Relaxed surfaces of Zr2NiP (P21/m)

Miller indices refer to the conventional cell with roughly a = 5.2 Å, b = 3.6 Å, c = 7.5 Å, beta = 110.2°. A slab's termination, or an adsorbate's site, needn't be the most stable one. Unless it was free, the lattice is the bulk crystal's, which may come from another functional.

A (10-1) slab (6 Ni, 6 P and 12 Zr atoms), relaxed in r2SCAN:
24
Lattice="3.6286 0 0 0 7.5106 0 0 0 27.652" pbc="T T F"
Zr 2.721 2.697 7.637
Zr 2.721 6.691 7.621
P 0.907 4.685 8.125
Ni 0.907 0.923 8.252
Ni 2.721 4.718 9.502
P 2.721 0.944 9.69
Zr 0.907 6.525 10.344
Zr 0.907 2.855 10.35
Zr 2.721 0.919 12.403
Zr 2.721 4.735 12.405
P 0.907 2.815 13.11
Ni 0.907 6.559 13.148
Ni 2.721 2.85 14.504
P 2.721 6.594 14.542
Zr 0.907 0.979 15.249
Zr 0.907 4.674 15.247
Zr 2.721 2.885 17.308
Zr 2.721 6.554 17.302
P 0.907 0.955 17.962
Ni 0.907 4.692 18.15
Ni 2.721 0.976 19.4
P 2.721 4.724 19.526
Zr 0.907 2.719 20.031
Zr 0.907 6.712 20.015

A (10-1) slab (6 Ni, 6 P and 12 Zr atoms), relaxed in r2SCAN:
24
Lattice="3.6286 0 0 0 7.5106 0 0 0 28.3045" pbc="T T F"
P 2.721 2.869 7.676
Ni 2.721 6.644 7.714
Zr 0.907 1.071 8.235
Zr 0.907 4.634 8.266
Zr 2.721 6.61 10.216
Zr 2.721 2.804 10.352
Ni 0.907 0.887 10.986
P 0.907 4.688 11.001
P 2.721 0.952 12.415
Ni 2.721 4.756 12.406
Zr 0.907 2.835 13.127
Zr 0.907 6.559 13.113
Zr 2.721 0.934 15.178
Zr 2.721 4.721 15.191
P 0.907 2.817 15.889
Ni 0.907 6.524 15.898
Ni 2.721 2.883 17.319
P 2.721 6.592 17.303
Zr 0.907 0.965 17.952
Zr 0.907 4.67 18.088
Zr 2.721 6.646 20.038
Zr 2.721 2.698 20.069
P 0.907 0.9 20.628
Ni 0.907 4.636 20.591

A (012) slab (10 Ni, 10 P and 20 Zr atoms), relaxed in r2SCAN:
40
Lattice="5.2461 0 0 -2.568 10.0947 0 0 0 25.9575" pbc="T T F"
P 2.64 8.611 7.523
Ni 1.315 3.562 7.704
Zr 0.017 1.101 7.85
Zr 1.337 6.224 7.798
P 2.684 1.755 8.194
Zr 3.987 4.248 8.325
Ni -1.301 6.882 8.306
Zr 0.069 9.136 8.261
Ni 1.348 0.939 9.977
P 2.626 5.983 10.055
Zr 1.292 3.613 10.154
Zr 2.634 8.667 10.24
Zr 3.94 1.602 10.739
Zr 0.037 6.629 10.697
Ni 3.908 4.265 10.87
P 0.039 9.33 10.901
P 2.631 3.364 12.547
Ni -1.239 8.428 12.578
Zr 1.285 0.989 12.695
Zr 2.644 6.066 12.734
Zr 0.034 4.029 13.224
Zr 1.393 9.106 13.263
Ni 3.917 1.667 13.379
P 0.047 6.73 13.41
P 2.639 0.764 15.057
Ni -1.229 5.83 15.087
Zr -1.262 8.492 15.219
Zr 2.642 3.465 15.261
Zr 0.044 1.427 15.718
Zr 1.386 6.481 15.804
P 0.052 4.111 15.902
Ni 1.33 9.155 15.98
Zr -1.309 5.846 17.632
Zr 2.609 0.959 17.697
Ni 3.979 3.213 17.651
P -0.006 8.34 17.764
Zr 2.661 8.993 18.108
Zr 1.341 3.871 18.16
Ni 1.364 6.533 18.254
P 0.038 1.484 18.434

A (111) slab (10 Ni, 10 P and 20 Zr atoms), relaxed in r2SCAN:
40
Lattice="6.3787 0 0 -0.0478 8.3064 0 0 0 26.0425" pbc="T T F"
P 4.715 7.822 7.555
Ni 1.504 3.683 7.692
Zr 3.584 5.359 7.838
Zr 0.422 1.19 7.856
Zr 3.573 1.965 8.287
P 5.675 3.719 8.284
Zr 0.357 6.221 8.416
Ni 2.551 7.864 8.393
Ni 5.802 2.083 9.991
P 2.612 6.192 10.074
Zr 1.576 3.687 10.212
Zr 4.739 7.89 10.287
Zr 1.594 0.407 10.715
Zr 4.742 4.596 10.768
P 3.712 2.101 10.946
Ni 0.509 6.229 10.975
Ni 3.746 0.466 12.55
P 0.549 4.604 12.579
Zr 5.901 2.107 12.744
Zr 2.691 6.29 12.757
Zr 2.68 3.005 13.298
Zr 5.842 7.129 13.285
P 1.654 0.509 13.463
Ni 4.835 4.646 13.493
P 4.87 3.011 15.096
Ni 1.646 7.19 15.068
Zr 3.84 0.517 15.274
Zr 0.609 4.705 15.328
Zr 0.626 1.426 15.83
Zr 3.795 5.528 15.755
P 5.921 7.226 15.968
Ni 2.78 3.029 16.052
Ni 5.982 5.554 17.649
Zr 1.798 7.198 17.626
P 2.906 1.393 17.759
Zr 5.008 3.147 17.755
Zr 1.781 3.922 18.187
Zr 4.949 8.06 18.205
Ni 0.699 1.43 18.351
P 3.819 5.597 18.488

A (100) slab (6 Ni, 6 P and 12 Zr atoms), relaxed in r2SCAN:
24
Lattice="3.6286 0 0 0 7.472 0 0 0 28.3652" pbc="T T F"
P 0.907 4.671 7.606
Zr 0.907 7.396 8.059
Zr 2.721 2.877 8.23
Ni 2.721 5.65 8.48
Ni 0.907 1.826 9.886
Zr 0.907 4.705 10.343
Zr 2.721 7.436 10.667
P 2.721 2.791 10.991
P 0.907 6.487 12.458
Zr 0.907 1.82 12.793
Zr 2.721 4.593 13.108
Ni 2.721 7.443 13.481
Ni 0.907 3.635 14.884
Zr 0.907 6.485 15.257
Zr 2.721 1.786 15.572
P 2.721 4.591 15.907
P 0.907 0.815 17.374
Zr 0.907 3.642 17.698
Zr 2.721 6.373 18.022
Ni 2.721 1.78 18.479
Ni 0.907 5.428 19.885
Zr 0.907 0.729 20.135
Zr 2.721 3.682 20.306
P 2.721 6.407 20.759
